Relaxed crystal structures

Ag3SbS3 (P63), relaxed in r2SCAN+rVV10:
{"group": "P6_3", "cell": {"a": 7.082, "c": 7.58}, "sites": [["Ag", "6c", 0.5451, 0.051, 0.25], ["Sb", "2a", 0, 0, 0.1411], ["S", "6c", 0.3452, 0.0808, 0.0007]]}

Ag3SbS3 (R3c), relaxed in r2SCAN+rVV10:
{"group": "R3c", "cell": {"a": 7.429, "c": 20.422}, "sites": [["Ag", "18b", 0.5198, 0.053, 0.0833], ["Sb", "6a", 0, 0, 0.0648], ["S", "18b", 0.7634, 0.0793, 0.0006]]}

Ag3SbS3 (R3), relaxed in r2SCAN+rVV10:
{"group": "R3", "cell": {"a": 11.962, "c": 4.236}, "sites": [["Ag", "9b", 0.2766, 0.0806, 0.18], ["Sb", "3a", 0, 0, 0.733], ["S", "9b", 0.0761, 0.8787, 0.0625]]}

LiAg2SbS3 (Cc), relaxed in r2SCAN+rVV10:
{"group": "Cc", "cell": {"a": 11.148, "b": 7.509, "c": 7.8, "beta": 109.19}, "sites": [["Li", "4a", 0.83, 1.0129, 0.25], ["Ag", "4a", 0.3333, 0.0091, 0.4636], ["Ag", "4a", 0.0732, 0.3145, 0.2351], ["Sb", "4a", 0.0679, 0.7904, 0.2739], ["S", "4a", 0.8404, 0.681, 0.2129], ["S", "4a", 0.1218, 0.5905, 0.0601], ["S", "4a", -0.0262, 0.0402, 0.075]]}

NaAg2SbS3 (Cc), relaxed in r2SCAN+rVV10:
{"group": "Cc", "cell": {"a": 11.049, "b": 7.578, "c": 7.796, "beta": 98.15}, "sites": [["Na", "4a", 0.8, 0.0466, 0.29], ["Ag", "4a", 0.8364, 0.5028, 0.4377], ["Ag", "4a", 0.0496, 0.3328, 0.1879], ["Sb", "4a", 0.051, 0.7957, 0.219], ["S", "4a", 0.8333, 0.6833, 0.1871], ["S", "4a", 0.1139, 0.5891, -0.0016], ["S", "4a", 0.9781, 0.0538, 0.0542]]}

Ag3SbS3 (Cc), relaxed in r2SCAN+rVV10:
{"group": "Cc", "cell": {"a": 11.592, "b": 7.207, "c": 8.002, "beta": 112.21}, "sites": [["Ag", "4a", 0.815, 0.0909, 0.245], ["Ag", "4a", 0.319, 0.0009, 0.3611], ["Ag", "4a", 0.1221, 0.3145, 0.1978], ["Sb", "4a", 0.0351, 0.8047, 0.2151], ["S", "4a", 0.8165, 0.6748, 0.1106], ["S", "4a", 0.0999, 0.6221, 0.0043], ["S", "4a", 0.9457, 0.0817, 0.0371]]}

NaAg2SbS3 (Cc), relaxed in r2SCAN+rVV10:
{"group": "Cc", "cell": {"a": 9.182, "b": 10.579, "c": 9.156, "beta": 135.04}, "sites": [["Na", "4a", 0.055, 0.273, 0.24], ["Ag", "4a", 0.295, 0.8418, 0.3531], ["Ag", "4a", 0.4762, 0.8968, 0.7855], ["Sb", "4a", 0.9307, 1.0034, 0.8924], ["S", "4a", 0.7198, 0.1642, 0.1387], ["S", "4a", 0.2498, 0.0313, 0.4714], ["S", "4a", 0.7701, 0.8252, 0.1403]]}
